Relaxed structures from a DFT study of these cases:
- MoOCl4 adsorbed on dried amorphous SiO2, with strained, exposed Si and 1.4 free OH per nm²
- the reaction MoOCl4 → MoOCl3* + Cl* on dried amorphous SiO2, with strained, exposed Si and 1.4 free OH per nm²
- the reaction MoOCl4 → MoOCl2* + Cl* + Cl* (in which further bonds part too, opening one of the surface's Si-O bonds) on dried amorphous SiO2, with strained, exposed Si and 1.4 free OH per nm²
- the reaction MoOCl4 → MoOCl4* (with its Mo=O added across a bond of the surface's Si, which opens) on dried amorphous SiO2, with strained, exposed Si and 1.4 free OH per nm²

They can include metastable forms and reference structures, such as a clean host or a free molecule. Learned potentials proposed many of the starting structures, and made any amorphous part.

A slab (Cl4H8MoO59Si29), relaxed in r2SCAN+rVV10 with the first 34 atoms held:
101
Lattice="12.0481 0 0 -0.1842 12.0409 0 0 0 30" pbc="T T F"
H 6.495 8.504 6
H 1.397 2.37 6.221
H 5.891 4.253 6.189
H 11.44 11.547 6.236
O 0.269 11.59 6.618
O 0.771 2.226 6.933
O 8.161 3.645 7.092
H 10.634 4.226 7.212
Si 6.606 3.958 7.436
Si 6.571 8.685 7.449
Si 0.771 0.764 7.654
O 7.192 10.182 7.744
H 2.94 4.14 7.884
Si 9.444 3.98 8.027
O 5.941 2.668 8.148
O 7.549 7.546 8.092
O 5.076 8.57 8.086
O 2.237 0.405 8.21
O 6.488 5.182 8.481
O 9.145 0.083 8.704
O 11.695 0.874 8.784
O 9.067 5.368 8.81
O 3.884 10.753 8.875
O 9.703 2.679 8.951
Si 7.654 6.183 8.968
Si 7.948 10.878 9
Si 3.326 0.06 9.346
Si 10.2 1.178 9.301
Si 4.285 9.267 9.312
O 8.806 9.659 9.647
O 2.968 8.441 9.835
O 6.863 11.426 10.101
O 5.329 9.28 10.562
O 2.308 11.819 10.685
Si 2.952 4.287 9.362
O 3.062 5.879 9.53
Si 5.335 2.511 9.63
O 4.492 1.137 9.655
O 4.305 3.681 10.009
O 1.709 3.648 10.222
O 7.391 6.422 10.548
O 6.606 2.701 10.611
Si 2.869 7.041 10.606
O 10.45 1.069 10.891
Si 9.168 9.528 11.246
O 1.417 6.807 11.284
O 10.652 10.085 11.539
O 9.203 3.24 11.59
Si 7.739 2.551 11.727
O 4.106 7.124 11.667
Si 7.123 11.629 11.676
O 8.093 0.981 11.83
Si 1.36 3.31 11.787
O 9.03 8.009 11.778
Si 10.44 2.238 12.011
O 11.817 3.074 11.98
Si 7.745 7.042 11.999
Si 5.05 8.43 11.953
O 8.071 10.393 12.079
Si 2.053 0.307 12.158
O 2.139 1.944 12.231
O 0.328 11.938 12.45
O 6.461 7.896 12.522
O 1.762 4.626 12.69
O 5.849 11.859 12.66
Si 1.204 6.171 12.763
Si 11.385 10.711 12.85
O 4.309 9.387 13.015
O 7.177 3.046 13.133
O 8.069 5.923 13.123
O 11.722 6.157 13.307
O 2.841 11.651 13.257
O 0.315 9.544 13.416
O 10.133 1.617 13.48
O 1.956 7.283 13.71
O 10.218 11.214 13.863
Si 3.619 10.446 14.025
Si 6.277 0.081 14.282
Si 9.436 0.436 14.415
Si 1.214 8.593 14.374
O 7.727 11.777 14.393
Si 7.394 2.749 14.697
Si 8.262 5.767 14.738
O 6.16 1.624 14.882
Si 11.413 6.4 14.909
O 2.475 9.569 14.864
O 4.867 11.174 14.871
O 9.82 6.104 15.108
O 7.692 4.279 15.222
O 0.047 7.862 15.307
O 8.637 1.878 15.38
H 6.476 6.907 15.455
O 7.429 6.887 15.557
H 11.957 4.449 15.843
O 0.22 5.357 15.811
Cl 10.42 0.129 16.396
Cl 10.429 3.294 17.291
Cl 7.18 11.96 17.425
Mo 8.841 1.664 17.603
Cl 7.202 3.122 18.09
O 9.457 1.183 19.064

A slab (Cl4H8MoO59Si29), relaxed in r2SCAN+rVV10 with the first 34 atoms held:
101
Lattice="12.0481 0 0 -0.1842 12.0409 0 0 0 30" pbc="T T F"
H 6.495 8.504 6
H 1.397 2.37 6.221
H 5.891 4.253 6.189
H 11.44 11.547 6.236
O 0.269 11.59 6.618
O 0.771 2.226 6.933
O 8.161 3.645 7.092
H 10.634 4.226 7.212
Si 6.606 3.958 7.436
Si 6.571 8.685 7.449
Si 0.771 0.764 7.654
O 7.192 10.182 7.744
H 2.94 4.14 7.884
Si 9.444 3.98 8.027
O 5.941 2.668 8.148
O 7.549 7.546 8.092
O 5.076 8.57 8.086
O 2.237 0.405 8.21
O 6.488 5.182 8.481
O 9.145 0.083 8.704
O 11.695 0.874 8.784
O 9.067 5.368 8.81
O 3.884 10.753 8.875
O 9.703 2.679 8.951
Si 7.654 6.183 8.968
Si 7.948 10.878 9
Si 3.326 0.06 9.346
Si 10.2 1.178 9.301
Si 4.285 9.267 9.312
O 8.806 9.659 9.647
O 2.968 8.441 9.835
O 6.863 11.426 10.101
O 5.329 9.28 10.562
O 2.308 11.819 10.685
Si 3.094 4.315 9.326
O 3.156 5.905 9.495
Si 5.368 2.487 9.628
O 4.468 1.154 9.662
O 4.438 3.733 10.014
O 1.879 3.606 10.118
O 6.679 2.538 10.55
O 7.341 6.385 10.548
Si 2.86 7.033 10.583
O 10.438 1.159 10.894
O 1.378 6.75 11.18
Si 9.072 9.452 11.265
O 11.788 3.401 11.423
Si 1.35 3.357 11.624
O 10.508 10.059 11.637
O 9.109 3.259 11.667
O 4.053 7.13 11.686
Si 7.102 11.577 11.715
Si 7.711 2.434 11.754
Si 10.538 2.483 11.82
O 8.956 7.925 11.775
O 8.146 0.883 11.907
Si 7.661 6.962 12.028
Si 4.999 8.434 11.969
Si 1.933 0.298 12.1
O 7.968 10.289 12.12
O 1.918 1.933 12.186
O 0.238 11.841 12.268
O 6.399 7.863 12.536
O 1.759 4.605 12.603
Si 1.136 6.122 12.663
O 5.893 11.76 12.804
Si 11.315 10.715 12.868
O 4.208 9.402 13.003
O 6.948 2.837 13.095
O 7.96 5.807 13.132
O 11.66 6.031 13.218
O 2.617 11.591 13.234
O 10.826 2.067 13.35
O 0.109 9.506 13.524
O 1.831 7.263 13.603
O 10.332 11.519 13.91
Si 3.362 10.372 14.002
Si 10.287 1 14.426
Si 1.045 8.481 14.368
Si 5.819 11.892 14.448
Si 7.474 2.404 14.565
O 8.743 1.384 14.701
Si 8.236 5.45 14.71
Si 11.366 6.17 14.84
Cl 9.023 8.89 14.881
O 2.286 9.461 14.85
O 4.436 11.196 14.923
O 6.253 1.372 15.021
O 7.946 3.863 15.13
O 9.787 5.85 15.05
O 7.012 10.953 15.075
O -0.044 7.639 15.284
O 7.208 6.336 15.58
H 11.929 4.187 15.736
O 0.188 5.097 15.684
Cl 11.374 1.305 16.116
H 7.489 6.65 16.447
Mo 7.876 10.065 16.455
O 8.929 11.203 17.035
Cl 5.958 10.31 17.683
Cl 8.332 8.28 17.899

A slab (Cl4H8MoO59Si29), relaxed in r2SCAN+rVV10 with the first 34 atoms held:
101
Lattice="12.0481 0 0 -0.1842 12.0409 0 0 0 30" pbc="T T F"
H 6.495 8.504 6
H 1.397 2.37 6.221
H 5.891 4.253 6.189
H 11.44 11.547 6.236
O 0.269 11.59 6.618
O 0.771 2.226 6.933
O 8.161 3.645 7.092
H 10.634 4.226 7.212
Si 6.606 3.958 7.436
Si 6.571 8.685 7.449
Si 0.771 0.764 7.654
O 7.192 10.182 7.744
H 2.94 4.14 7.884
Si 9.444 3.98 8.027
O 5.941 2.668 8.148
O 7.549 7.546 8.092
O 5.076 8.57 8.086
O 2.237 0.405 8.21
O 6.488 5.182 8.481
O 9.145 0.083 8.704
O 11.695 0.874 8.784
O 9.067 5.368 8.81
O 3.884 10.753 8.875
O 9.703 2.679 8.951
Si 7.654 6.183 8.968
Si 7.948 10.878 9
Si 3.326 0.06 9.346
Si 10.2 1.178 9.301
Si 4.285 9.267 9.312
O 8.806 9.659 9.647
O 2.968 8.441 9.835
O 6.863 11.426 10.101
O 5.329 9.28 10.562
O 2.308 11.819 10.685
Si 2.974 4.296 9.356
O 3.065 5.888 9.529
Si 5.34 2.508 9.636
O 4.486 1.142 9.652
O 4.33 3.699 10.003
O 1.741 3.645 10.207
O 7.375 6.419 10.544
Si 2.86 7.043 10.611
O 6.587 2.662 10.655
O 10.473 1.083 10.869
O 1.409 6.801 11.292
Si 9.109 9.537 11.278
O 9.174 3.252 11.538
O 4.098 7.128 11.67
O 10.52 10.178 11.729
Si 7.07 11.63 11.682
O 8.121 0.943 11.831
Si 7.739 2.52 11.756
Si 1.374 3.327 11.769
O 9.011 8.002 11.781
Si 10.46 2.303 11.922
O 11.814 3.165 11.89
Si 7.739 7.015 11.995
Si 5.047 8.427 11.96
O 7.945 10.336 12.084
Si 2.035 0.296 12.163
O 2.097 1.936 12.225
O 0.319 11.914 12.5
O 6.447 7.853 12.551
O 5.799 11.939 12.648
O 1.797 4.629 12.681
Si 1.219 6.167 12.781
O 4.322 9.397 13.017
Si 11.342 10.762 13.013
O 8.069 5.873 13.1
O 7.241 2.963 13.203
O 10.206 1.599 13.334
O 2.837 11.647 13.25
O 11.759 6.102 13.376
O 0.22 9.546 13.546
O 1.952 7.313 13.699
Si 3.615 10.448 14.031
Si 9.346 0.523 14.241
O 10.272 11.335 14.151
Si 6.27 0.086 14.286
O 7.707 11.729 14.302
Si 1.202 8.587 14.42
Si 8.286 5.669 14.707
Si 7.555 2.639 14.766
H 6.669 7.212 14.811
O 2.458 9.584 14.859
O 4.859 11.187 14.865
O 6.272 1.58 15.002
Si 11.41 6.363 14.969
O 9.79 6.156 15.083
O 8.84 1.743 15.266
O 7.883 4.175 15.269
O 7.224 6.708 15.423
O 0.09 7.796 15.369
O 0.074 5.276 15.932
H 11.662 4.454 16.112
Cl 4.753 8.066 16.406
Cl 7.663 9.31 16.941
Cl 5.657 5.293 17.714
Mo 6.585 7.399 17.674
Cl 8.627 6.462 18.155
O 6.119 7.927 19.168

A slab (Cl4H8MoO59Si29), relaxed in r2SCAN+rVV10 with the first 34 atoms held:
101
Lattice="12.0481 0 0 -0.1842 12.0409 0 0 0 30" pbc="T T F"
H 6.495 8.504 6
H 1.397 2.37 6.221
H 5.891 4.253 6.189
H 11.44 11.547 6.236
O 0.269 11.59 6.618
O 0.771 2.226 6.933
O 8.161 3.645 7.092
H 10.634 4.226 7.212
Si 6.606 3.958 7.436
Si 6.571 8.685 7.449
Si 0.771 0.764 7.654
O 7.192 10.182 7.744
H 2.94 4.14 7.884
Si 9.444 3.98 8.027
O 5.941 2.668 8.148
O 7.549 7.546 8.092
O 5.076 8.57 8.086
O 2.237 0.405 8.21
O 6.488 5.182 8.481
O 9.145 0.083 8.704
O 11.695 0.874 8.784
O 9.067 5.368 8.81
O 3.884 10.753 8.875
O 9.703 2.679 8.951
Si 7.654 6.183 8.968
Si 7.948 10.878 9
Si 3.326 0.06 9.346
Si 10.2 1.178 9.301
Si 4.285 9.267 9.312
O 8.806 9.659 9.647
O 2.968 8.441 9.835
O 6.863 11.426 10.101
O 5.329 9.28 10.562
O 2.308 11.819 10.685
Si 2.917 4.28 9.379
Si 5.333 2.526 9.634
O 3.006 5.871 9.578
O 4.5 1.139 9.663
O 4.283 3.68 10.007
O 1.683 3.619 10.248
O 7.411 6.444 10.545
O 6.618 2.777 10.598
Si 2.864 7.054 10.647
O 10.421 1.018 10.884
Si 9.241 9.55 11.217
O 1.446 6.822 11.396
O 10.77 10.025 11.423
Si 7.725 2.622 11.747
O 9.244 3.21 11.699
O 4.129 7.141 11.677
Si 7.161 11.661 11.662
O 8.035 1.05 11.823
Si 1.349 3.265 11.821
O 9.058 8.052 11.779
Si 7.766 7.09 11.983
Si 5.066 8.449 11.963
Si 10.431 2.127 12.059
O 11.821 2.948 12.058
O 8.231 10.516 12.064
Si 2.098 0.292 12.175
O 2.171 1.921 12.248
O 6.506 7.976 12.496
O 0.379 11.878 12.467
O 1.751 4.577 12.719
Si 11.562 10.534 12.746
O 5.92 11.82 12.695
Si 1.242 6.131 12.86
O 4.349 9.409 13.032
O 7.127 3.181 13.118
O 8.081 5.995 13.119
O 0.568 9.395 13.181
O 2.909 11.666 13.268
O 10.108 1.32 13.445
O 11.769 6.12 13.431
O 2.041 7.182 13.839
O 10.393 10.834 13.858
Si 3.683 10.468 14.053
Si 9.618 0.024 14.307
Si 6.364 0.097 14.302
Si 1.322 8.563 14.364
O 7.81 11.769 14.451
Si 7.333 2.956 14.694
Si 8.189 5.934 14.749
O 6.292 1.652 14.886
O 2.533 9.584 14.877
O 4.937 11.21 14.895
Si 11.383 6.512 14.99
O 9.76 6.28 15.106
O 7.48 4.506 15.213
O 0.038 8.005 15.251
O 8.689 2.369 15.415
O 7.267 7.031 15.496
H 7.646 7.894 15.668
O 10.031 0.291 15.89
Cl 11.766 2.551 15.947
O 0.089 5.611 16.087
H 11.89 4.683 16.2
Mo 9.719 1.817 16.889
Cl 9.529 3.933 17.765
Cl 7.768 1.081 17.866
Cl 10.828 0.995 18.698

A slab (Cl4H8MoO59Si29), relaxed in r2SCAN+rVV10 with the first 34 atoms held:
101
Lattice="12.0481 0 0 -0.1842 12.0409 0 0 0 30" pbc="T T F"
H 6.495 8.504 6
H 1.397 2.37 6.221
H 5.891 4.253 6.189
H 11.44 11.547 6.236
O 0.269 11.59 6.618
O 0.771 2.226 6.933
O 8.161 3.645 7.092
H 10.634 4.226 7.212
Si 6.606 3.958 7.436
Si 6.571 8.685 7.449
Si 0.771 0.764 7.654
O 7.192 10.182 7.744
H 2.94 4.14 7.884
Si 9.444 3.98 8.027
O 5.941 2.668 8.148
O 7.549 7.546 8.092
O 5.076 8.57 8.086
O 2.237 0.405 8.21
O 6.488 5.182 8.481
O 9.145 0.083 8.704
O 11.695 0.874 8.784
O 9.067 5.368 8.81
O 3.884 10.753 8.875
O 9.703 2.679 8.951
Si 7.654 6.183 8.968
Si 7.948 10.878 9
Si 3.326 0.06 9.346
Si 10.2 1.178 9.301
Si 4.285 9.267 9.312
O 8.806 9.659 9.647
O 2.968 8.441 9.835
O 6.863 11.426 10.101
O 5.329 9.28 10.562
O 2.308 11.819 10.685
Si 2.969 4.293 9.356
O 3.055 5.886 9.526
Si 5.339 2.509 9.637
O 4.485 1.143 9.652
O 4.326 3.698 10.004
O 1.734 3.645 10.208
O 7.407 6.395 10.564
Si 2.862 7.043 10.607
O 6.587 2.662 10.656
O 10.474 1.082 10.867
O 1.413 6.812 11.298
Si 9.114 9.526 11.273
O 9.171 3.245 11.555
O 4.103 7.122 11.661
O 10.53 10.17 11.71
Si 7.075 11.622 11.679
O 8.119 0.937 11.829
Si 7.734 2.513 11.76
Si 1.367 3.326 11.77
O 9.02 7.997 11.79
Si 10.457 2.292 11.931
O 11.808 3.16 11.901
Si 7.741 7.016 12.024
Si 5.048 8.425 11.955
O 7.959 10.335 12.08
Si 2.033 0.3 12.16
O 2.093 1.938 12.224
O 6.455 7.878 12.525
O 0.321 11.906 12.5
O 5.801 11.924 12.641
O 1.796 4.63 12.679
Si 1.23 6.17 12.78
O 4.297 9.4 12.992
Si 11.349 10.745 12.996
O 7.229 2.937 13.209
O 8.068 5.937 13.199
O 2.838 11.66 13.25
O 10.204 1.561 13.33
O 11.773 6.119 13.385
O 0.227 9.523 13.52
O 1.969 7.305 13.713
Si 3.613 10.452 14.015
O 10.277 11.293 14.145
Si 9.351 0.481 14.236
Si 6.276 0.066 14.275
O 7.707 11.682 14.298
Cl 4.764 5.495 14.433
Si 1.217 8.594 14.412
Si 7.58 2.598 14.763
Si 8.35 5.634 14.781
O 2.456 9.598 14.855
O 4.856 11.181 14.856
O 6.288 1.548 15.002
Si 11.457 6.369 14.982
O 9.843 6.19 15.125
O 7.991 4.11 15.245
O 8.846 1.68 15.272
O 0.125 7.814 15.394
O 7.327 6.468 15.773
O 0.064 5.218 15.912
H 7.466 7.417 15.85
Cl 5.122 8.351 16.034
H 0.879 5.424 16.376
Mo 4.962 6.12 16.629
O 3.36 6.106 17.06
Cl 5.531 3.952 17.151
Cl 5.977 6.717 18.606

A slab (Cl4H8MoO59Si29), relaxed in r2SCAN+rVV10 with the first 34 atoms held:
101
Lattice="12.0481 0 0 -0.1842 12.0409 0 0 0 30" pbc="T T F"
H 6.495 8.504 6
H 1.397 2.37 6.221
H 5.891 4.253 6.189
H 11.44 11.547 6.236
O 0.269 11.59 6.618
O 0.771 2.226 6.933
O 8.161 3.645 7.092
H 10.634 4.226 7.212
Si 6.606 3.958 7.436
Si 6.571 8.685 7.449
Si 0.771 0.764 7.654
O 7.192 10.182 7.744
H 2.94 4.14 7.884
Si 9.444 3.98 8.027
O 5.941 2.668 8.148
O 7.549 7.546 8.092
O 5.076 8.57 8.086
O 2.237 0.405 8.21
O 6.488 5.182 8.481
O 9.145 0.083 8.704
O 11.695 0.874 8.784
O 9.067 5.368 8.81
O 3.884 10.753 8.875
O 9.703 2.679 8.951
Si 7.654 6.183 8.968
Si 7.948 10.878 9
Si 3.326 0.06 9.346
Si 10.2 1.178 9.301
Si 4.285 9.267 9.312
O 8.806 9.659 9.647
O 2.968 8.441 9.835
O 6.863 11.426 10.101
O 5.329 9.28 10.562
O 2.308 11.819 10.685
Si 3.089 4.313 9.328
O 3.147 5.903 9.503
Si 5.369 2.488 9.629
O 4.47 1.153 9.663
O 4.435 3.731 10.014
O 1.874 3.608 10.124
O 7.338 6.386 10.547
O 6.68 2.547 10.551
Si 2.859 7.036 10.588
O 10.44 1.158 10.893
O 1.376 6.766 11.192
Si 9.078 9.446 11.26
O 11.787 3.398 11.438
Si 1.347 3.356 11.632
O 10.525 10.039 11.611
O 9.114 3.253 11.682
O 4.051 7.133 11.69
Si 7.109 11.573 11.716
Si 7.712 2.434 11.756
Si 10.541 2.472 11.836
O 8.957 7.921 11.775
O 8.147 0.883 11.899
Si 7.66 6.961 12.028
Si 5 8.436 11.97
Si 1.933 0.3 12.099
O 7.982 10.289 12.118
O 1.922 1.934 12.189
O 0.24 11.838 12.26
O 6.4 7.865 12.536
O 1.761 4.61 12.607
Si 1.135 6.125 12.667
Si 11.316 10.707 12.845
O 5.908 11.748 12.815
O 4.211 9.404 13.007
O 6.945 2.827 13.099
O 7.954 5.803 13.129
O 11.663 6.039 13.232
O 2.617 11.593 13.232
O 10.836 2.04 13.359
O 0.117 9.498 13.501
O 1.837 7.25 13.627
O 10.31 11.496 13.868
Si 3.364 10.378 14.001
Si 10.29 0.968 14.427
Si 1.048 8.489 14.362
Si 5.826 11.885 14.458
Si 7.484 2.395 14.565
O 8.745 1.369 14.692
Si 8.237 5.444 14.706
Si 11.356 6.184 14.849
O 2.288 9.466 14.85
Cl 9.051 8.91 14.892
O 4.431 11.205 14.925
O 6.262 1.365 15.03
O 9.78 5.872 15.042
O 7.952 3.858 15.126
O 6.991 10.926 15.106
O -0.037 7.656 15.294
O 7.203 6.331 15.573
O 0.066 5.035 15.703
Cl 11.352 1.16 16.134
H 0.914 5.242 16.097
H 7.475 6.611 16.455
Mo 7.822 9.98 16.47
O 8.765 11.152 17.16
Cl 5.815 9.962 17.565
Cl 8.394 8.203 17.896

A slab (H8O58Si29), relaxed in r2SCAN+rVV10 with the first 34 atoms held:
95
Lattice="12.0481 0 0 -0.1842 12.0409 0 0 0 30" pbc="T T F"
H 6.495 8.504 6
H 1.397 2.37 6.221
H 5.891 4.253 6.189
H 11.44 11.547 6.236
O 0.269 11.59 6.618
O 0.771 2.226 6.933
O 8.161 3.645 7.092
H 10.634 4.226 7.212
Si 6.606 3.958 7.436
Si 6.571 8.685 7.449
Si 0.771 0.764 7.654
O 7.192 10.182 7.744
H 2.94 4.14 7.884
Si 9.444 3.98 8.027
O 5.941 2.668 8.148
O 7.549 7.546 8.092
O 5.076 8.57 8.086
O 2.237 0.405 8.21
O 6.488 5.182 8.481
O 9.145 0.083 8.704
O 11.695 0.874 8.784
O 9.067 5.368 8.81
O 3.884 10.753 8.875
O 9.703 2.679 8.951
Si 7.654 6.183 8.968
Si 7.948 10.878 9
Si 3.326 0.06 9.346
Si 10.2 1.178 9.301
Si 4.285 9.267 9.312
O 8.806 9.659 9.647
O 2.968 8.441 9.835
O 6.863 11.426 10.101
O 5.329 9.28 10.562
O 2.308 11.819 10.685
Si 2.981 4.294 9.355
O 3.069 5.887 9.522
Si 5.341 2.505 9.634
O 4.483 1.143 9.652
O 4.337 3.699 10.006
O 1.749 3.639 10.205
O 6.596 2.639 10.642
O 7.394 6.402 10.553
Si 2.861 7.041 10.604
O 10.466 1.077 10.869
O 1.405 6.797 11.277
Si 9.109 9.525 11.278
O 9.172 3.245 11.541
O 4.093 7.122 11.668
O 10.525 10.163 11.727
Si 7.07 11.622 11.682
Si 7.737 2.516 11.755
Si 1.374 3.323 11.764
O 9.013 7.994 11.785
O 8.119 0.937 11.862
Si 10.461 2.3 11.921
O 11.814 3.162 11.877
Si 7.738 7.006 12.016
Si 5.049 8.42 11.954
O 7.953 10.336 12.084
Si 2.028 0.292 12.162
O 2.093 1.932 12.23
O 6.448 7.859 12.524
O 0.312 11.911 12.495
O 5.791 11.925 12.642
O 1.79 4.627 12.677
Si 1.21 6.166 12.764
O 4.315 9.386 13.013
Si 11.335 10.759 13.01
O 8.062 5.884 13.142
O 7.213 2.976 13.185
O 10.221 1.601 13.337
O 2.823 11.635 13.254
O 11.747 6.109 13.352
O 0.222 9.558 13.564
O 1.946 7.307 13.686
Si 3.609 10.435 14.024
O 10.254 11.335 14.137
Si 9.329 0.527 14.221
Si 6.259 0.079 14.277
O 7.693 11.722 14.314
Si 1.2 8.578 14.419
Si 7.524 2.651 14.746
Si 8.272 5.697 14.761
O 2.472 9.557 14.869
O 4.852 11.173 14.863
O 6.248 1.578 14.982
Si 11.418 6.342 14.953
O 9.814 6.104 15.113
O 8.815 1.757 15.234
O 7.812 4.18 15.273
O 0.092 7.779 15.366
H 6.435 6.696 15.565
O 7.39 6.772 15.587
O 0.135 5.253 15.88
H 11.76 4.401 16.005

A slab (H8O58Si29), relaxed in r2SCAN+rVV10 with the first 34 atoms held:
95
Lattice="12.0481 0 0 -0.1842 12.0409 0 0 0 30" pbc="T T F"
H 6.495 8.504 6
H 1.397 2.37 6.221
H 5.891 4.253 6.189
H 11.44 11.547 6.235
O 0.269 11.591 6.618
O 0.771 2.226 6.933
O 8.161 3.645 7.092
H 10.633 4.226 7.212
Si 6.606 3.958 7.436
Si 6.571 8.685 7.449
Si 0.771 0.764 7.654
O 7.192 10.182 7.744
H 2.94 4.14 7.884
Si 9.444 3.98 8.027
O 5.941 2.668 8.148
O 7.549 7.546 8.092
O 5.076 8.57 8.086
O 2.237 0.405 8.21
O 6.488 5.182 8.481
O 9.145 0.083 8.704
O 11.695 0.874 8.784
O 9.067 5.368 8.81
O 3.884 10.753 8.875
O 9.703 2.679 8.951
Si 7.654 6.183 8.968
Si 7.948 10.878 9.001
Si 3.326 0.06 9.346
Si 10.2 1.178 9.301
Si 4.285 9.267 9.312
O 8.806 9.659 9.647
O 2.968 8.441 9.835
O 6.863 11.426 10.101
O 5.329 9.28 10.562
O 2.308 11.819 10.685
Si 2.983 4.293 9.356
O 3.071 5.886 9.524
Si 5.343 2.503 9.634
O 4.484 1.142 9.651
O 4.34 3.698 10.006
O 1.751 3.637 10.205
O 6.601 2.631 10.639
O 7.391 6.403 10.552
Si 2.863 7.041 10.606
O 10.456 1.071 10.87
O 1.408 6.797 11.278
Si 9.113 9.525 11.275
O 9.172 3.239 11.549
O 4.099 7.121 11.665
O 10.531 10.161 11.72
Si 7.069 11.619 11.683
Si 7.734 2.517 11.761
Si 1.374 3.32 11.764
O 9.016 7.994 11.783
O 8.113 0.936 11.883
Si 10.461 2.292 11.923
O 11.814 3.153 11.873
Si 7.738 7.008 12.012
Si 5.05 8.42 11.955
O 7.96 10.338 12.084
Si 2.03 0.291 12.163
O 2.095 1.931 12.23
O 6.457 7.875 12.523
O 0.312 11.911 12.496
O 5.789 11.912 12.643
O 1.783 4.625 12.677
Si 1.206 6.164 12.764
O 4.311 9.385 13.012
Si 11.336 10.756 13.006
O 8.067 5.896 13.143
O 7.202 2.987 13.184
O 10.229 1.587 13.338
O 11.74 6.111 13.347
O 2.823 11.634 13.256
O 0.222 9.554 13.561
O 1.94 7.305 13.688
Si 3.606 10.431 14.025
O 10.246 11.32 14.131
Si 9.322 0.517 14.213
Si 6.256 0.072 14.277
O 7.688 11.702 14.326
Si 1.197 8.575 14.42
Si 7.519 2.652 14.743
Si 8.251 5.689 14.763
Si 11.405 6.346 14.946
O 2.467 9.556 14.869
O 4.852 11.164 14.866
O 6.246 1.573 14.973
O 9.795 6.14 15.104
O 8.808 1.749 15.222
O 7.834 4.171 15.275
O 0.082 7.78 15.364
H 7.332 7.58 15.527
O 7.235 6.63 15.596
O 0.109 5.252 15.876
H 11.747 4.391 15.977

A slab (Cl4H8MoO59Si29), relaxed in r2SCAN+rVV10 with the first 34 atoms held:
101
Lattice="12.0481 0 0 -0.1842 12.0409 0 0 0 30" pbc="T T F"
H 6.495 8.504 6
H 1.397 2.37 6.221
H 5.891 4.253 6.189
H 11.44 11.547 6.235
O 0.269 11.591 6.618
O 0.771 2.226 6.933
O 8.161 3.645 7.092
H 10.633 4.226 7.212
Si 6.606 3.958 7.436
Si 6.571 8.685 7.449
Si 0.771 0.764 7.654
O 7.192 10.182 7.744
H 2.94 4.14 7.884
Si 9.444 3.98 8.027
O 5.941 2.668 8.148
O 7.549 7.546 8.092
O 5.076 8.57 8.086
O 2.237 0.405 8.21
O 6.488 5.182 8.481
O 9.145 0.083 8.704
O 11.695 0.874 8.784
O 9.067 5.368 8.81
O 3.884 10.753 8.875
O 9.703 2.679 8.951
Si 7.654 6.183 8.968
Si 7.948 10.878 9.001
Si 3.326 0.06 9.346
Si 10.2 1.178 9.301
Si 4.285 9.267 9.312
O 8.806 9.659 9.647
O 2.968 8.441 9.835
O 6.863 11.426 10.101
O 5.329 9.28 10.562
O 2.308 11.819 10.685
Si 2.95 4.29 9.368
Si 5.339 2.514 9.635
O 3.048 5.881 9.551
O 4.494 1.139 9.658
O 4.308 3.685 10.007
O 1.711 3.649 10.232
O 7.392 6.425 10.548
O 6.611 2.715 10.621
Si 2.865 7.049 10.625
O 10.455 1.053 10.882
Si 9.173 9.534 11.244
O 1.425 6.815 11.332
O 10.658 10.091 11.526
O 9.225 3.225 11.617
Si 7.749 2.555 11.736
O 4.109 7.136 11.678
Si 7.124 11.636 11.673
O 8.095 0.985 11.82
Si 1.369 3.308 11.8
O 9.035 8.016 11.782
Si 10.458 2.205 12.015
O 11.829 3.053 11.996
Si 7.746 7.048 11.995
Si 5.055 8.439 11.96
O 8.079 10.404 12.081
Si 2.061 0.313 12.159
O 2.158 1.946 12.235
O 6.475 7.921 12.52
O 0.334 11.948 12.451
O 1.771 4.619 12.709
O 5.855 11.88 12.662
Si 1.222 6.165 12.81
Si 11.417 10.696 12.833
O 4.326 9.407 13.021
O 8.063 5.935 13.125
O 7.199 3.042 13.152
O 0.387 9.534 13.332
O 2.856 11.666 13.257
O 10.172 1.497 13.441
O 11.75 6.128 13.384
O 1.971 7.275 13.761
O 10.259 11.136 13.893
Si 3.632 10.464 14.029
Si 6.293 0.096 14.283
Si 9.459 0.357 14.412
Si 1.236 8.616 14.365
O 7.728 11.768 14.401
Si 7.468 2.748 14.712
Si 8.231 5.781 14.743
O 6.249 1.619 14.933
O 2.486 9.594 14.868
O 4.88 11.197 14.876
Si 11.389 6.478 14.954
O 9.778 6.218 15.092
O 7.74 4.277 15.247
O 8.793 1.936 15.32
O 0.015 7.961 15.282
H 7.333 7.695 15.471
O 7.23 6.747 15.569
H 11.974 4.595 16.031
O 0.131 5.537 16.003
Cl 11.649 2.492 16.089
Cl 9.843 11.851 16.49
Mo 9.693 2.182 17.323
Cl 9.567 4.366 17.784
Cl 7.554 1.7 17.965
O 10.416 1.598 18.693
